Relaxed structures from a DFT study of the etch step (*N)SiF3 + HF(g) + HF(g) → *NH + HF(g) + SiF4(g) (HF breaking the last Si-N back bond, with a second HF as the proton's relay; once the site has reacted with 2 HF) on amorphous Si3N4 with 4.3 NH2 and 4.3 NH per nm²

They can include metastable forms and reference structures, such as a clean host or a free molecule. Learned potentials proposed many of the starting structures, and made any amorphous part.

A slab (F5H30N45Si31), relaxed in r2SCAN+rVV10 with the first 39 atoms held:
111
Lattice="10.7284 0 0 0.5929 10.8538 0 0 0 27.5" pbc="T T F"
H 2.188 4.547 6
H 5.754 2.33 6.18
H 10.494 4.261 6.169
H 3.997 7.335 6.398
H 6.981 8.052 6.417
H 3.483 2.948 6.589
H 6.258 10.457 6.727
H 5.228 4.859 6.786
Si 1.007 4.577 6.898
H 1.956 8.568 7.009
H 10.335 1.802 7.178
N 3.734 6.919 7.282
Si 5.192 1.868 7.478
N 3.711 2.662 7.536
N 8.811 6.255 7.483
H 2.967 10.382 7.474
N 5.474 0.144 7.553
H 8.732 0.884 7.605
H 11.187 8.916 7.608
N 0.959 6.191 7.706
Si 7.428 7.49 7.714
N 8.138 0.096 7.828
Si 4.791 5.75 7.882
Si 2.231 7.385 7.867
N 10.335 8.554 8.019
N 1.193 3.546 8.275
Si 10.277 6.88 8.401
N 3.258 10.443 8.433
Si 10.619 2.415 8.501
N 6.178 6.616 8.522
Si 6.697 0.455 8.707
N 6.376 2.136 8.839
Si 2.889 3.427 8.774
Si 9.291 9.658 8.783
Si 8.696 4.95 8.914
N 7.897 8.588 8.904
N 9.094 3.269 8.985
N 3.942 4.813 9.137
N 2.371 7.853 9.543
Si 2.261 0.789 9.634
N 0.54 1.149 9.586
Si 3.486 9.259 9.64
Si 7.47 3.046 9.83
N 9.794 5.98 9.783
N 7.271 4.746 9.863
N 3.093 2.243 9.984
N 4.989 8.642 10.01
Si 6.658 8.908 10.046
Si 6.441 6.2 10.208
N 9.659 10.446 10.314
N 7.107 10.532 10.344
Si 3.911 5.095 10.827
Si 10.496 0.286 10.894
N 3.403 10.555 10.866
Si 1.964 7.072 11.101
N 7.089 7.567 11.07
N 5.027 6.27 11.224
N 2.281 5.363 11.27
Si 10.023 5.796 11.44
N 7.695 2.564 11.474
Si 8.423 10.337 11.519
Si 3.633 2.44 11.621
N 4.593 3.796 11.633
Si 4.731 7.913 11.605
N 10.493 4.159 11.792
N 11.104 7.111 11.754
N 0.974 9.789 11.751
N 3.059 7.979 12.133
N 4.748 1.266 12.224
N 10.23 1.422 12.159
Si 4.499 10.649 12.228
Si 9.333 2.891 12.256
Si 1.413 4.273 12.38
N 8.946 8.883 12.427
H 1.451 2.039 12.456
N 2.197 2.739 12.536
H 5.064 4.011 12.507
N 8.712 6.028 12.511
Si 10.635 8.613 12.482
N 5.42 9.224 12.52
Si 6.44 1.809 12.552
Si 7.898 7.512 12.571
N 7.398 0.431 12.881
Si 2.196 9.316 12.875
H 10.157 0.937 13.048
H 8.684 5.384 13.293
H 5.548 9.066 13.513
N 3.266 10.518 13.524
H 7.863 10.735 13.719
N 6.168 2.88 13.861
N 9.069 3.254 13.934
N 0.911 8.781 13.926
N 1.33 4.89 13.995
N 7.015 7.47 14.046
H 1.132 5.876 14.098
H 6.94 3.407 14.241
H 9.921 3.628 14.348
H 8.726 2.5 14.517
H 5.479 2.616 14.549
H 6.981 6.594 14.544
H 2.105 4.634 14.592
H 1.005 8.082 14.649
H 7.055 8.247 14.687
Si 2.357 0.54 14.89
F 0.959 1.256 14.98
F 3.479 1.585 15.257
F 6.44 10.21 15.349
H 5.998 10.061 16.174
F 2.919 10.442 16.199
H 4.183 9.984 17.061
F 5.039 9.761 17.396

A slab (H29N45Si30), relaxed in r2SCAN+rVV10 with the first 39 atoms held:
104
Lattice="10.7284 0 0 0.5929 10.8538 0 0 0 27.5" pbc="T T F"
H 2.188 4.547 6
H 5.754 2.33 6.18
H 10.494 4.261 6.169
H 3.997 7.335 6.398
H 6.981 8.052 6.417
H 3.483 2.948 6.589
H 6.258 10.457 6.727
H 5.228 4.859 6.786
Si 1.007 4.577 6.898
H 1.956 8.568 7.009
H 10.335 1.802 7.178
N 3.734 6.919 7.282
Si 5.192 1.868 7.478
N 3.711 2.662 7.536
N 8.811 6.255 7.483
H 2.967 10.382 7.474
N 5.474 0.144 7.553
H 8.732 0.884 7.605
H 11.187 8.916 7.608
N 0.959 6.191 7.706
Si 7.428 7.49 7.714
N 8.138 0.096 7.828
Si 4.791 5.75 7.882
Si 2.231 7.385 7.867
N 10.335 8.554 8.019
N 1.193 3.546 8.275
Si 10.277 6.88 8.401
N 3.258 10.443 8.433
Si 10.619 2.415 8.501
N 6.178 6.616 8.522
Si 6.697 0.455 8.707
N 6.376 2.136 8.839
Si 2.889 3.427 8.774
Si 9.291 9.658 8.783
Si 8.696 4.95 8.914
N 7.897 8.588 8.904
N 9.094 3.269 8.985
N 3.942 4.813 9.137
N 2.371 7.853 9.543
Si 2.267 0.789 9.637
N 0.543 1.151 9.594
Si 3.489 9.264 9.639
Si 7.471 3.044 9.828
N 9.796 5.975 9.78
N 7.272 4.744 9.867
N 3.092 2.249 9.989
N 4.987 8.626 9.988
Si 6.654 8.908 10.053
Si 6.442 6.199 10.205
N 9.673 10.434 10.32
N 7.116 10.532 10.343
Si 3.916 5.096 10.826
Si 10.513 0.277 10.907
N 3.422 10.56 10.855
Si 1.965 7.078 11.101
N 7.11 7.555 11.063
N 5.032 6.274 11.236
N 2.287 5.364 11.275
Si 10.03 5.792 11.434
N 7.697 2.554 11.471
Si 8.43 10.332 11.517
Si 3.64 2.437 11.625
N 4.606 3.793 11.622
Si 4.703 7.922 11.588
N 11.102 7.111 11.74
N 10.495 4.152 11.784
N 0.983 9.793 11.791
N 3.048 7.978 12.142
N 4.745 1.263 12.24
N 10.233 1.418 12.173
Si 9.336 2.887 12.249
Si 4.479 10.638 12.263
Si 1.414 4.275 12.375
N 8.953 8.885 12.445
Si 6.434 1.803 12.543
H 1.492 2.037 12.547
H 5.078 4.015 12.492
N 8.732 6.033 12.518
Si 10.645 8.606 12.488
N 5.434 9.218 12.473
N 2.219 2.758 12.559
Si 7.914 7.513 12.556
N 7.4 0.43 12.885
Si 2.2 9.312 12.944
H 10.099 0.911 13.041
H 8.669 5.382 13.291
H 5.661 9.021 13.444
N 3.325 10.442 13.566
H 7.849 10.706 13.702
N 6.186 2.881 13.855
N 9.068 3.261 13.928
N 0.889 8.742 13.948
N 1.292 4.905 13.99
H 2.35 0.383 14.061
H 1.043 5.884 14.059
N 7.029 7.559 14.052
H 6.953 3.421 14.227
H 9.912 3.658 14.338
H 6.579 6.7 14.341
H 8.728 2.512 14.518
H 5.46 2.682 14.525
H 2.102 4.729 14.569
H 0.981 8.036 14.663
H 7.54 7.943 14.834

A slab (H29N45Si30), relaxed in r2SCAN+rVV10 with the first 39 atoms held:
104
Lattice="10.7284 0 0 0.5929 10.8538 0 0 0 27.5" pbc="T T F"
H 2.188 4.547 6
H 5.754 2.33 6.18
H 10.494 4.261 6.169
H 3.997 7.335 6.398
H 6.981 8.052 6.417
H 3.483 2.948 6.589
H 6.258 10.457 6.727
H 5.228 4.859 6.786
Si 1.007 4.577 6.898
H 1.956 8.568 7.009
H 10.335 1.802 7.178
N 3.734 6.919 7.282
Si 5.192 1.868 7.478
N 3.711 2.662 7.536
N 8.811 6.255 7.483
H 2.967 10.382 7.474
N 5.474 0.144 7.553
H 8.732 0.884 7.605
H 11.187 8.916 7.608
N 0.959 6.191 7.706
Si 7.428 7.49 7.714
N 8.138 0.096 7.828
Si 4.791 5.75 7.882
Si 2.231 7.385 7.867
N 10.335 8.554 8.019
N 1.193 3.546 8.275
Si 10.277 6.88 8.401
N 3.258 10.443 8.433
Si 10.619 2.415 8.501
N 6.178 6.616 8.522
Si 6.697 0.455 8.707
N 6.376 2.136 8.839
Si 2.889 3.427 8.774
Si 9.291 9.658 8.783
Si 8.696 4.95 8.914
N 7.897 8.588 8.904
N 9.094 3.269 8.985
N 3.942 4.813 9.137
N 2.371 7.853 9.543
Si 2.267 0.789 9.637
N 0.542 1.15 9.594
Si 3.489 9.264 9.639
Si 7.471 3.044 9.828
N 9.796 5.975 9.78
N 7.272 4.744 9.867
N 3.092 2.249 9.989
N 4.987 8.626 9.988
Si 6.655 8.907 10.053
Si 6.442 6.199 10.206
N 9.673 10.434 10.32
N 7.116 10.532 10.344
Si 3.914 5.096 10.826
Si 10.513 0.276 10.907
N 3.421 10.56 10.855
Si 1.964 7.078 11.101
N 7.11 7.555 11.063
N 5.031 6.274 11.234
N 2.286 5.364 11.274
Si 10.03 5.792 11.434
N 7.697 2.554 11.471
Si 8.43 10.332 11.516
Si 3.639 2.437 11.625
N 4.604 3.793 11.623
Si 4.702 7.921 11.588
N 11.102 7.111 11.741
N 10.495 4.151 11.784
N 0.983 9.792 11.789
N 3.048 7.978 12.143
N 4.745 1.263 12.24
N 10.233 1.417 12.172
Si 9.336 2.887 12.249
Si 4.479 10.639 12.263
Si 1.414 4.275 12.376
N 8.953 8.884 12.444
Si 6.434 1.803 12.543
H 1.489 2.036 12.539
H 5.078 4.015 12.493
N 8.73 6.031 12.515
Si 10.645 8.606 12.488
N 5.434 9.218 12.474
N 2.216 2.756 12.558
Si 7.914 7.512 12.556
N 7.4 0.43 12.885
Si 2.199 9.311 12.944
H 10.1 0.91 13.041
H 8.676 5.387 13.295
H 5.649 9.02 13.448
N 3.324 10.443 13.565
H 7.851 10.707 13.702
N 6.186 2.881 13.856
N 9.069 3.258 13.928
N 0.888 8.744 13.948
N 1.301 4.91 13.989
H 2.35 0.383 14.063
H 1.095 5.899 14.054
N 7.031 7.56 14.052
H 6.955 3.419 14.228
H 9.912 3.655 14.339
H 6.597 6.698 14.355
H 8.729 2.508 14.517
H 5.464 2.676 14.528
H 2.097 4.701 14.576
H 0.977 8.042 14.667
H 7.529 7.975 14.827

A slab (H29N45Si30), relaxed in r2SCAN+rVV10 with the first 39 atoms held:
104
Lattice="10.7284 0 0 0.5929 10.8538 0 0 0 27.5" pbc="T T F"
H 2.188 4.547 6
H 5.754 2.33 6.18
H 10.494 4.26 6.169
H 3.997 7.335 6.398
H 6.981 8.052 6.418
H 3.483 2.948 6.589
H 6.258 10.457 6.727
H 5.228 4.858 6.786
Si 1.007 4.578 6.898
H 1.956 8.568 7.009
H 10.335 1.802 7.178
N 3.734 6.919 7.282
Si 5.192 1.868 7.478
N 3.711 2.662 7.536
N 8.811 6.255 7.483
H 2.967 10.382 7.474
N 5.474 0.144 7.553
H 8.732 0.884 7.606
H 11.187 8.916 7.608
N 0.959 6.191 7.706
Si 7.428 7.49 7.714
N 8.138 0.096 7.828
Si 4.791 5.75 7.882
Si 2.231 7.385 7.867
N 10.335 8.554 8.019
N 1.193 3.546 8.276
Si 10.277 6.88 8.401
N 3.258 10.443 8.433
Si 10.619 2.415 8.501
N 6.178 6.616 8.522
Si 6.696 0.455 8.708
N 6.376 2.136 8.84
Si 2.89 3.427 8.774
Si 9.291 9.658 8.783
Si 8.696 4.95 8.914
N 7.897 8.588 8.904
N 9.094 3.269 8.985
N 3.942 4.813 9.137
N 2.371 7.853 9.543
Si 2.262 0.789 9.644
N 0.541 1.15 9.586
Si 3.489 9.26 9.635
Si 7.47 3.045 9.83
N 9.797 5.973 9.779
N 7.275 4.746 9.871
N 3.086 2.252 9.998
N 4.99 8.627 9.983
Si 6.656 8.911 10.054
Si 6.444 6.199 10.204
N 9.67 10.444 10.313
N 7.118 10.532 10.344
Si 3.933 5.088 10.825
Si 10.508 0.288 10.902
N 3.412 10.549 10.864
Si 1.979 7.062 11.101
N 7.109 7.557 11.065
N 5.036 6.276 11.24
N 2.309 5.347 11.301
Si 10.041 5.785 11.43
N 7.706 2.551 11.47
Si 8.438 10.334 11.514
Si 3.676 2.447 11.62
N 4.679 3.78 11.563
Si 4.707 7.926 11.585
N 11.115 7.102 11.728
N 10.501 4.143 11.776
N 0.979 9.787 11.751
N 3.055 7.977 12.131
N 4.768 1.26 12.229
N 10.231 1.412 12.171
Si 9.345 2.876 12.248
Si 4.49 10.647 12.246
Si 1.412 4.262 12.392
N 8.969 8.879 12.432
Si 6.45 1.8 12.541
H 5.114 4.014 12.451
N 8.764 6.046 12.536
Si 7.927 7.515 12.547
Si 10.66 8.599 12.468
N 5.443 9.226 12.47
N 2.318 2.82 12.612
N 7.405 0.421 12.885
Si 2.2 9.34 12.888
H 1.779 2.044 12.982
H 10.178 0.922 13.056
H 8.624 5.347 13.255
H 5.762 9.031 13.416
N 3.246 10.562 13.474
H 7.877 10.707 13.711
N 6.192 2.862 13.863
N 9.063 3.261 13.922
N 0.919 8.741 13.921
N 1.202 4.87 14.007
N 7.023 7.578 14.042
H 0.729 5.761 14.089
H 6.932 3.431 14.243
H 6.446 6.767 14.23
H 9.914 3.634 14.341
H 8.704 2.514 14.504
H 5.409 2.72 14.48
H 3.475 10.573 14.459
H 2.038 4.884 14.577
H 1.055 7.979 14.571
H 7.614 7.737 14.849

A slab (H29N45Si30), relaxed in r2SCAN+rVV10 with the first 39 atoms held:
104
Lattice="10.7284 0 0 0.5929 10.8538 0 0 0 27.5" pbc="T T F"
H 2.188 4.547 6
H 5.754 2.33 6.18
H 10.494 4.261 6.169
H 3.997 7.335 6.398
H 6.981 8.052 6.417
H 3.483 2.948 6.589
H 6.258 10.457 6.727
H 5.228 4.859 6.786
Si 1.007 4.577 6.898
H 1.956 8.568 7.009
H 10.335 1.802 7.178
N 3.734 6.919 7.282
Si 5.192 1.868 7.478
N 3.711 2.662 7.536
N 8.811 6.255 7.483
H 2.967 10.382 7.474
N 5.474 0.144 7.553
H 8.732 0.884 7.605
H 11.187 8.916 7.608
N 0.959 6.191 7.706
Si 7.428 7.49 7.714
N 8.138 0.096 7.828
Si 4.791 5.75 7.882
Si 2.231 7.385 7.867
N 10.335 8.554 8.019
N 1.193 3.546 8.275
Si 10.277 6.88 8.401
N 3.258 10.443 8.433
Si 10.619 2.415 8.501
N 6.178 6.616 8.522
Si 6.697 0.455 8.707
N 6.376 2.136 8.839
Si 2.889 3.427 8.774
Si 9.291 9.658 8.783
Si 8.696 4.95 8.914
N 7.897 8.588 8.904
N 9.094 3.269 8.985
N 3.942 4.813 9.137
N 2.371 7.853 9.543
Si 2.262 0.789 9.644
N 0.542 1.15 9.586
Si 3.488 9.259 9.635
Si 7.471 3.044 9.83
N 9.796 5.974 9.779
N 7.276 4.746 9.873
N 3.085 2.252 9.998
N 4.99 8.626 9.982
Si 6.656 8.911 10.054
Si 6.443 6.199 10.204
N 9.67 10.445 10.312
N 7.118 10.533 10.344
Si 3.932 5.087 10.826
Si 10.508 0.289 10.902
N 3.412 10.549 10.864
Si 1.979 7.062 11.101
N 7.108 7.557 11.065
N 5.036 6.276 11.24
N 2.309 5.347 11.302
Si 10.042 5.786 11.431
N 7.705 2.55 11.469
Si 8.438 10.334 11.514
Si 3.675 2.447 11.621
N 4.679 3.78 11.564
Si 4.707 7.926 11.583
N 0.387 7.103 11.727
N 10.5 4.143 11.775
N 0.979 9.788 11.752
N 3.055 7.977 12.131
N 4.767 1.26 12.229
N 10.23 1.412 12.171
Si 9.345 2.876 12.247
Si 4.49 10.647 12.247
Si 1.411 4.262 12.391
N 8.97 8.879 12.43
Si 6.45 1.799 12.542
H 5.115 4.013 12.451
N 8.772 6.052 12.543
Si 7.927 7.516 12.547
Si 10.661 8.599 12.467
N 5.442 9.226 12.469
N 2.317 2.82 12.612
N 7.404 0.419 12.885
Si 2.2 9.339 12.889
H 1.777 2.044 12.982
H 10.179 0.922 13.057
H 8.612 5.342 13.248
H 5.776 9.036 13.412
N 3.246 10.561 13.475
H 7.879 10.705 13.712
N 6.192 2.86 13.864
N 9.061 3.264 13.921
N 0.919 8.741 13.921
N 1.201 4.871 14.006
N 7.014 7.579 14.037
H 0.725 5.761 14.088
H 6.93 3.435 14.24
H 6.377 6.803 14.183
H 9.911 3.64 14.339
H 8.7 2.52 14.505
H 5.407 2.724 14.478
H 3.477 10.57 14.46
H 2.035 4.885 14.577
H 1.053 7.979 14.572
H 7.61 7.648 14.853
